Relaxed surfaces of SrNbO3 (P21/c)

Miller indices refer to the conventional cell with roughly a = 3.1 Å, b = 11.6 Å, c = 7.1 Å, beta = 90.5°. A slab's termination, or an adsorbate's site, needn't be the most stable one. Unless it was free, the lattice is the bulk crystal's, which may come from another functional.

A (10-2) slab (20 Nb, 60 O and 20 Sr atoms), relaxed in r2SCAN with the first 40 atoms held:
100
Lattice="9.4391 0 0 0 11.9696 0 0 0 26.9031" pbc="T T F"
O 3.131 6.145 11.357
O 7.85 11.809 11.357
Nb 8.132 6.579 11.48
Nb 3.412 11.376 11.48
O 0.658 7.228 11.772
O 5.378 10.727 11.772
O 7.462 8.388 11.975
O 2.743 9.567 11.975
Sr 4.896 8.223 12.183
Sr 0.176 9.731 12.183
Sr 1.827 2.239 12.38
Sr 6.546 3.746 12.38
O 8.7 2.403 12.589
O 3.98 3.582 12.589
O 6.064 1.243 12.791
O 1.345 4.742 12.791
Nb 8.03 0.594 13.083
Nb 3.311 5.391 13.083
O 3.592 0.161 13.207
O 8.311 5.824 13.207
O 5.419 6.145 13.697
O 0.7 11.809 13.697
Nb 0.981 6.579 13.82
Nb 5.701 11.376 13.82
O 2.947 7.228 14.112
O 7.666 10.727 14.112
O 0.311 8.388 14.315
O 5.031 9.567 14.315
Sr 7.184 8.223 14.523
Sr 2.465 9.731 14.523
Sr 4.115 2.239 14.72
Sr 8.835 3.746 14.72
O 1.549 2.403 14.929
O 6.269 3.582 14.929
O 8.353 1.243 15.131
O 3.633 4.742 15.131
Nb 0.879 0.594 15.423
Nb 5.599 5.391 15.423
O 5.88 0.161 15.547
O 1.161 5.824 15.547
Sr 1.903 3.015 7.775
Sr 6.622 2.97 7.775
O 4.315 2.208 7.946
O 9.035 3.777 7.946
O 2.086 0.621 7.954
O 6.805 5.364 7.954
O 8.923 0.386 8.676
O 4.204 5.599 8.676
Nb 4.105 0.45 8.777
Nb 8.825 5.535 8.777
O 1.227 6.23 8.858
O 5.947 11.724 8.858
Nb 5.733 6.442 9.185
Nb 1.013 11.513 9.185
O 7.824 7.198 9.416
O 5.164 8.233 9.402
O 0.445 9.722 9.402
O 3.105 10.756 9.416
Sr 2.542 8.24 9.648
Sr 7.261 9.715 9.648
Sr 8.825 2.281 10.188
O 6.366 2.447 10.178
O 1.647 3.538 10.178
Sr 4.105 3.704 10.188
O 3.644 1.295 10.563
O 8.363 4.69 10.563
Nb 5.779 0.572 10.728
Nb 1.059 5.413 10.728
O 1.3 0.087 10.971
O 6.019 5.898 10.971
O 7.711 6.072 15.932
O 2.992 11.882 15.932
Nb 3.233 6.557 16.175
Nb 7.952 11.398 16.175
O 5.367 7.28 16.34
O 0.648 10.674 16.34
Sr 0.186 8.266 16.715
O 2.645 8.432 16.725
O 7.365 9.523 16.725
Sr 4.906 9.688 16.715
Sr 6.47 2.255 17.255
Sr 1.75 3.73 17.255
O 1.187 1.213 17.487
O 3.847 2.248 17.501
O 8.566 3.737 17.501
O 5.906 4.771 17.487
Nb 3.278 0.457 17.718
Nb 7.998 5.528 17.718
O 7.784 0.245 18.045
O 3.064 5.74 18.045
Nb 4.906 6.435 18.126
Nb 0.186 11.52 18.126
O 0.088 6.371 18.227
O 4.807 11.584 18.227
O 6.925 6.605 18.949
O 2.206 11.349 18.949
O 4.696 8.193 18.958
O 9.415 9.761 18.958
Sr 2.389 8.955 19.128
Sr 7.108 9 19.128

A (011) slab (8 Nb, 24 O and 8 Sr atoms), relaxed in r2SCAN:
40
Lattice="3.273 0 0 0.0536 13.7409 0 0 0 26.9747" pbc="T T F"
O 2.499 1.13 7.686
Sr 0.902 2.837 8.493
O 0.877 5.396 8.533
O 0.855 12.18 8.487
Nb 2.522 13.497 8.891
Sr 2.406 10.33 9.349
O 2.226 7.772 9.679
Nb 2.741 5.677 9.757
O 0.842 0.776 9.907
O 2.565 3.652 10.153
O 2.48 12.546 10.846
O 0.759 9.807 11.035
Nb 0.601 7.742 11.089
O 1.006 5.723 11.216
Nb 0.825 13.636 11.752
Sr 0.914 3.252 12.036
O 2.448 1.113 12.309
O 2.468 7.743 12.46
Sr 2.434 10.505 12.871
O 0.836 12.546 13.287
O 2.544 4.509 13.688
Sr 0.946 6.55 14.104
O 0.912 9.312 14.515
O 0.878 2.201 14.666
Sr 2.413 0.062 14.939
Nb 2.555 3.419 15.222
O 2.374 11.333 15.759
O 2.621 7.248 15.94
Nb 2.779 9.313 15.885
O 0.9 4.509 16.129
O 0.816 13.403 16.822
O 2.484 2.538 17.068
Nb 0.64 11.378 17.218
O 1.154 9.284 17.296
Sr 0.974 6.725 17.626
Nb 0.859 3.558 18.084
O 2.504 11.659 18.442
Sr 2.425 0.477 18.481
O 2.525 4.875 18.488
O 0.828 2.184 19.289

A (12-2) slab (20 Nb, 60 O and 20 Sr atoms), relaxed in r2SCAN with the first 38 atoms held:
100
Lattice="9.4391 0 0 -4.5769 12.852 0 0 0 26.1625" pbc="T T F"
O 3.232 7.343 11.313
O 3.918 4.657 11.357
Nb 5.884 5.155 11.866
O 0.597 8.35 11.924
O 1.446 5.514 12.138
Sr -1.969 8.121 12.059
Sr 6.689 1.623 12.242
O 1.487 0.546 12.262
O 3.877 12.239 12.255
Nb -1.124 12.687 12.298
O 5.316 9.448 12.354
O 4.123 1.7 12.496
Sr 2.75 9.525 12.608
O -1.487 10.602 12.588
Nb -3.453 11.313 12.552
O 0.985 11.761 12.595
O -1.446 5.634 12.712
Sr 1.969 3.027 12.791
O -0.597 2.798 12.926
Nb 3.555 5.993 12.984
O 6.207 3.805 13.536
O 5.521 6.491 13.493
Nb -1.266 4.303 14.045
O 2.885 7.498 14.104
Sr 0.319 7.269 14.238
O 3.734 4.661 14.318
Sr 8.977 0.771 14.422
O -3.274 11.387 14.435
O -0.801 12.546 14.442
O -1.834 8.595 14.533
Nb 1.165 11.835 14.478
O 6.411 0.848 14.676
Nb -1.165 10.46 14.731
Sr 5.039 8.673 14.787
O 0.801 9.749 14.767
O 3.274 10.909 14.774
O 0.842 4.782 14.891
Sr 4.258 2.175 14.971
O -1.72 6.598 7.449
O 6.812 1.734 7.557
O 0.632 11.3 7.842
Sr 2.47 9.667 7.908
O 1.238 0.793 7.999
Sr 2.018 3.444 7.998
O 4.199 1.019 8.069
Sr -1.78 11.79 8.133
O -0.429 3.235 8.154
Sr 6.649 4.343 8.161
O 3.319 12.273 8.163
Nb 5.858 0.224 8.265
Nb 8.802 1.331 8.284
O 4.211 4.44 8.54
O 3.779 7.549 8.494
Nb -0.992 7.583 8.783
O 0.762 8.263 8.811
O 1.692 5.468 9.251
O -1.933 9.13 9.339
Nb 3.594 6.056 9.591
Sr 5.051 8.952 10.042
O 6.128 0.154 10.113
Nb 1.128 0.678 10.143
Sr 4.291 2.519 10.169
O -0.753 6.467 10.238
O 2.897 10.279 10.165
O 8.495 1.44 10.27
O 1.795 2.574 10.299
O -3.81 11.435 10.295
Nb 3.691 12.2 10.342
O -1.286 12.522 10.403
O 5.809 6.526 10.546
Sr 0.349 10.431 10.523
O 6.524 3.66 10.631
Sr -0.399 3.922 10.66
Nb 1.322 6.797 10.807
O 1.567 1.983 15.199
Nb 5.774 5.158 15.162
O -1.024 2.966 15.646
O -1.654 5.751 15.639
O 5.119 6.711 16.212
Nb 0.911 3.431 16.261
O 5.803 3.701 16.581
Nb 3.557 10.894 16.628
Sr 2.722 6.708 16.68
Nb 0.559 9.831 16.697
O 1.493 11.684 16.665
O 0.294 7.967 16.801
O -1.357 10.424 16.828
O 5.188 10.067 16.854
Sr -2.774 12.468 17.017
O 4.115 12.686 16.97
Sr 6.646 1.259 17.119
Sr -2.231 7.909 17.08
O 4.066 1.45 17.29
Nb 7.577 4.583 17.258
O 2.402 4.317 17.373
O 2.545 9.408 17.351
O -0.25 3.719 17.857
Nb 2.929 2.597 18.193
O 7.166 5.859 18.419
O 1.705 1.452 18.795
